Relaxed crystal structures

U2SbN2 (I4/mmm), relaxed in PBE:
{"group": "I4/mmm", "cell": {"a": 3.866, "c": 12.36}, "sites": [["U", "4e", 0, 0, 0.3431], ["N", "4d", 0, 0.5, 0.25], ["Sb", "2a", 0, 0, 0]]}

CaUN2 (I41/amd), relaxed in PBE:
{"group": "I4_1/amd", "origin": 1, "cell": {"a": 4.903, "c": 9.916}, "sites": [["U", "4a", 0, 0, 0], ["Ca", "4b", 0, 0, 0.5], ["N", "8e", 0, 0, 0.2281]]}

Ca3UN4 (I4/mmm), relaxed in PBE:
{"group": "I4/mmm", "cell": {"a": 4.89, "c": 9.994}, "sites": [["U", "2a", 0, 0, 0], ["Ca", "2b", 0, 0, 0.5], ["Ca", "4d", 0, 0.5, 0.25], ["N", "4c", 0, 0.5, 0], ["N", "4e", 0, 0, 0.2017]]}

Li2UN2 (I41/amd), relaxed in PBE:
{"group": "I4_1/amd", "origin": 1, "cell": {"a": 4.548, "c": 11.134}, "sites": [["U", "4a", 0, 0, 0], ["Li", "8e", 0, 0, 0.4082], ["N", "8e", 0, 0, 0.223]]}

LiUN2 (I41/amd), relaxed in PBE:
{"group": "I4_1/amd", "origin": 1, "cell": {"a": 4.364, "c": 11.122}, "sites": [["U", "4a", 0, 0, 0], ["Li", "4b", 0, 0, 0.5], ["N", "8e", 0, 0, 0.2094]]}

NaUN2 (I41/amd), relaxed in PBE:
{"group": "I4_1/amd", "origin": 1, "cell": {"a": 4.763, "c": 10.312}, "sites": [["U", "4a", 0, 0, 0], ["Na", "4b", 0, 0, 0.5], ["N", "8e", 0, 0, 0.2037]]}

U2AsN2 (P-3m1), relaxed in PBE:
{"group": "P-3m1", "cell": {"a": 3.82, "c": 6.753}, "sites": [["U", "2d", "1/3", "2/3", 0.2898], ["N", "2d", "1/3", "2/3", 0.6264], ["As", "1a", 0, 0, 0]]}

U2GeN2 (I4/mmm), relaxed in PBE:
{"group": "I4/mmm", "cell": {"a": 3.797, "c": 11.657}, "sites": [["U", "4e", 0, 0, 0.3509], ["N", "4d", 0, 0.5, 0.25], ["Ge", "2a", 0, 0, 0]]}

YUN3 (Pnma), relaxed in PBE:
{"group": "Pnma", "cell": {"a": 5.968, "b": 8.327, "c": 5.717}, "sites": [["Y", "4c", 0.0557, 0.25, 0.9843], ["U", "4b", 0, 0, 0.5], ["N", "4c", 0.4462, 0.25, 0.1233], ["N", "8d", 0.31, 0.066, 0.7088]]}
